Relaxed structures: Fm-3m VH2(111) on I41/amd TiO2(101)

8 cells of VH2(111) on 3 of TiO2(101), with [12-3] along [1-3-1]; the film is strained by +0.0% and −4.0% in the plane and +1.1% along its normal. The learned potential PET-MAD placed the film on the substrate, for up to three pairs of terminations. DFT then relaxed up to 6 Å on each side of the interface, with the rest of the substrate held and the rest of the film rigid, and the same atoms of each slab alone.

The interface (64 H, 72 O, 36 Ti and 32 V atoms), relaxed in r2SCAN+rVV10:
204
Lattice="-5.678 -5.1208 0 5.678 -5.1208 0 0 0 43.2" pbc="T T F"
O -0.004 -9.292 6.672
O -1.897 -4.171 6.672
O 1.888 -4.171 6.672
O -1.895 -7.179 7.304
O 1.89 -7.179 7.304
O -0.002 -2.058 7.304
Ti -0.004 -7.681 7.526
Ti -1.896 -2.56 7.526
Ti 1.889 -2.56 7.526
O -3.788 -5.726 8.076
O -0.003 -5.726 8.076
O 3.782 -5.726 8.076
Ti -1.901 -5.349 8.094
Ti 1.884 -5.349 8.094
Ti -0.009 -0.228 8.094
O -0.002 -8.616 9.035
O -1.895 -3.495 9.035
O 1.891 -3.495 9.035
O -1.894 -5.74 10.133
O 1.891 -5.74 10.133
O -0.001 -0.619 10.133
Ti 0.004 -9.104 10.93
Ti -1.888 -3.983 10.93
Ti 1.897 -3.983 10.93
O -3.785 -3.581 11.056
O 0 -3.581 11.056
O 3.785 -3.581 11.056
O 0 -7.223 11.611
O -1.893 -2.102 11.611
O 1.893 -2.102 11.611
Ti -1.893 -6.856 11.757
Ti 1.893 -6.856 11.757
Ti 0 -1.735 11.757
O 0 -10.133 12.491
O -1.893 -5.012 12.491
O 1.893 -5.012 12.491
O -1.893 -7.189 13.662
O 1.893 -7.189 13.662
O 0 -2.068 13.662
Ti -1.893 -5.345 14.395
Ti 1.893 -5.345 14.395
Ti 0 -0.224 14.395
O -3.785 -4.978 14.541
O 0 -4.978 14.541
O 3.785 -4.978 14.541
O 0 -8.622 15.129
O -1.893 -3.501 15.129
O 1.893 -3.501 15.129
Ti -1.893 -8.255 15.275
Ti 1.893 -8.255 15.275
Ti 0 -3.134 15.275
O -1.893 -6.411 16.008
O 1.893 -6.411 16.008
O 0 -1.291 16.008
O -3.785 -3.467 17.179
O 0 -3.467 17.179
O 3.785 -3.467 17.179
Ti -1.893 -6.744 17.913
Ti 1.893 -6.744 17.913
Ti 0 -1.623 17.913
O -3.785 -6.377 18.058
O 0 -6.377 18.058
O 3.785 -6.377 18.058
O 0 -10.021 18.646
O -1.893 -4.9 18.646
O 1.893 -4.9 18.646
Ti -3.785 -4.533 18.792
Ti 0 -4.533 18.792
Ti 3.785 -4.533 18.792
O -1.893 -7.81 19.525
O 1.893 -7.81 19.525
O 0 -2.69 19.525
O -3.785 -4.866 20.697
O 0 -4.866 20.697
O 3.785 -4.866 20.697
Ti -1.893 -8.143 21.43
Ti 1.893 -8.143 21.43
Ti 0 -3.022 21.43
O 0 -7.775 21.549
O -1.89 -2.656 21.587
O 1.89 -2.657 21.587
O -1.897 -6.304 22.167
O 1.897 -6.304 22.167
O 0 -1.181 22.153
Ti -3.792 -5.93 22.291
Ti 0 -5.946 22.259
Ti 3.791 -5.93 22.292
O -3.797 -4.084 23.04
O -0.001 -4.12 23.024
O 3.796 -4.083 23.041
O -0.001 -6.363 24.163
O -3.828 -6.259 24.224
O 3.828 -6.258 24.225
Ti -3.781 -4.462 24.931
Ti 3.78 -4.464 24.93
Ti -0.002 -4.256 24.918
O -1.923 -3.877 24.97
O 1.921 -3.878 24.969
O -0.001 -9.222 25.116
Ti -0.002 -7.245 25.741
O 0 -2.52 25.727
Ti -1.963 -2.168 25.885
Ti 1.959 -2.168 25.877
O -1.806 -7.825 26.108
O 1.803 -7.827 26.109
O -0.001 -5.448 26.405
O -3.305 -5.506 26.465
O 3.301 -5.506 26.466
H -1.473 -4.337 27.744
H 1.471 -4.337 27.744
H -0.001 -7.159 27.825
H -3.02 -7.155 27.903
H 3.017 -7.155 27.905
H -4.417 -4.452 27.907
H 4.413 -4.451 27.907
H 0 -1.927 27.919
V -2.938 -5.36 28.407
V 2.935 -5.36 28.408
V 0 -5.313 28.369
V -1.478 -7.927 28.461
V 1.475 -7.928 28.461
V -1.364 -2.841 28.698
V 1.364 -2.84 28.7
V -0.001 -0.235 28.747
H -1.456 -6.197 28.994
H 1.454 -6.197 28.994
H -0.002 -8.725 29.168
H -4.255 -6.265 29.211
H 4.252 -6.265 29.211
H 0 -3.774 29.236
H -2.837 -3.72 29.152
H 2.836 -3.72 29.153
H -1.427 -7.897 30.27
H 1.424 -7.897 30.27
H -2.859 -5.351 30.292
H -0.001 -5.365 30.265
H 2.857 -5.351 30.293
H -1.428 -2.802 30.444
H 1.426 -2.802 30.445
H -0.001 -0.218 30.458
V -1.425 -6.228 30.899
V 1.423 -6.228 30.898
V -0.001 -8.752 30.952
V -4.248 -6.226 31.016
V 4.246 -6.227 31.016
V -2.868 -3.674 30.978
V -0.001 -3.688 31.043
V 2.865 -3.674 30.979
H -2.815 -7.104 31.61
H -0.001 -7.073 31.584
H 2.812 -7.104 31.61
H -1.442 -4.561 31.609
H 1.44 -4.561 31.609
H -4.281 -4.529 31.619
H 4.278 -4.53 31.619
H -0.001 -1.982 31.64
H -0.001 -8.766 32.796
H -4.26 -6.206 32.796
H -1.421 -6.206 32.796
H 1.419 -6.206 32.796
H 4.257 -6.206 32.796
H -2.84 -3.646 32.796
H -0.001 -3.646 32.796
H 2.838 -3.646 32.796
V -2.84 -7.08 33.423
V -0.001 -7.08 33.423
V 2.838 -7.08 33.423
V -4.26 -4.52 33.423
V -1.421 -4.519 33.423
V 1.418 -4.519 33.423
V 4.257 -4.52 33.423
V -0.001 -1.959 33.423
H -1.419 -7.959 34.062
H 1.42 -7.959 34.062
H -2.839 -5.399 34.062
H 0 -5.399 34.062
H 2.839 -5.399 34.062
H -1.419 -2.838 34.062
H 1.42 -2.838 34.062
H 0 -0.278 34.062
H -2.836 -7.088 35.239
H 0.003 -7.088 35.239
H 2.842 -7.088 35.239
H -4.256 -4.528 35.239
H -1.417 -4.528 35.239
H 1.422 -4.528 35.239
H 4.261 -4.528 35.239
H 0.003 -1.968 35.239
V -1.414 -7.972 35.812
V 1.425 -7.972 35.812
V -2.834 -5.411 35.812
V 0.005 -5.411 35.812
V 2.844 -5.411 35.812
V -1.414 -2.851 35.812
V 1.425 -2.851 35.812
V 0.005 -0.29 35.812
H 0.005 -8.834 36.622
H -4.253 -6.274 36.622
H -1.414 -6.274 36.622
H 1.425 -6.274 36.622
H 4.263 -6.274 36.622
H -2.834 -3.713 36.622
H 0.005 -3.713 36.622
H 2.844 -3.714 36.622

The strained slab of Fm-3m VH2(111) alone (64 H and 32 V atoms), relaxed in r2SCAN+rVV10:
96
Lattice="-5.678 -5.1208 0 5.678 -5.1208 0 0 0 22.4" pbc="T T F"
H -2.837 -7.046 6.679
H 0.002 -7.047 6.679
H 2.841 -7.046 6.679
H -4.257 -4.486 6.679
H -1.418 -4.486 6.679
H 1.421 -4.486 6.679
H 4.26 -4.486 6.679
H 0.002 -1.926 6.678
V -1.418 -7.918 7.544
V 1.421 -7.918 7.544
V -2.837 -5.357 7.544
V 0.002 -5.358 7.544
V 2.841 -5.358 7.544
V -1.417 -2.797 7.544
V 1.421 -2.797 7.544
V 0.002 -0.237 7.544
H 0.002 -8.802 8.134
H -4.256 -6.242 8.134
H -1.418 -6.242 8.134
H 1.422 -6.242 8.134
H 4.26 -6.242 8.134
H -2.837 -3.681 8.134
H 0.002 -3.681 8.134
H 2.841 -3.681 8.134
H -1.418 -7.918 9.31
H 1.421 -7.918 9.31
H -2.837 -5.357 9.31
H 0.002 -5.357 9.31
H 2.841 -5.357 9.31
H -1.417 -2.797 9.31
H 1.421 -2.797 9.31
H 0.002 -0.237 9.31
V 0.002 -8.798 9.971
V -4.256 -6.238 9.971
V -1.417 -6.238 9.971
V 1.422 -6.238 9.971
V 4.261 -6.238 9.971
V -2.837 -3.678 9.971
V 0.002 -3.677 9.971
V 2.841 -3.678 9.971
H -2.837 -7.112 10.605
H 0.002 -7.112 10.605
H 2.841 -7.112 10.605
H -4.257 -4.552 10.605
H -1.418 -4.552 10.605
H 1.421 -4.552 10.605
H 4.26 -4.552 10.605
H 0.002 -1.991 10.605
H 0.002 -8.781 11.787
H -4.257 -6.221 11.787
H -1.418 -6.221 11.787
H 1.421 -6.221 11.787
H 4.26 -6.221 11.787
H -2.837 -3.66 11.787
H 0.002 -3.66 11.787
H 2.841 -3.66 11.787
V -2.837 -7.095 12.415
V 0.002 -7.095 12.415
V 2.841 -7.095 12.415
V -4.257 -4.534 12.415
V -1.418 -4.534 12.415
V 1.421 -4.534 12.415
V 4.26 -4.534 12.415
V 0.002 -1.974 12.415
H -1.417 -7.974 13.053
H 1.423 -7.974 13.053
H -2.836 -5.413 13.053
H 0.003 -5.413 13.053
H 2.842 -5.413 13.053
H -1.416 -2.853 13.053
H 1.422 -2.853 13.053
H 0.003 -0.292 13.053
H -2.833 -7.103 14.231
H 0.006 -7.103 14.231
H 2.845 -7.103 14.231
H -4.253 -4.543 14.231
H -1.414 -4.543 14.231
H 1.425 -4.543 14.231
H 4.264 -4.543 14.231
H 0.006 -1.982 14.231
V -1.411 -7.986 14.804
V 1.428 -7.986 14.804
V -2.831 -5.426 14.804
V 0.008 -5.426 14.804
V 2.847 -5.426 14.804
V -1.411 -2.866 14.804
V 1.428 -2.866 14.804
V 0.008 -0.305 14.804
H 0.008 -8.849 15.613
H -4.25 -6.289 15.613
H -1.412 -6.289 15.613
H 1.427 -6.289 15.613
H 4.266 -6.289 15.613
H -2.831 -3.728 15.613
H 0.008 -3.728 15.613
H 2.847 -3.728 15.613
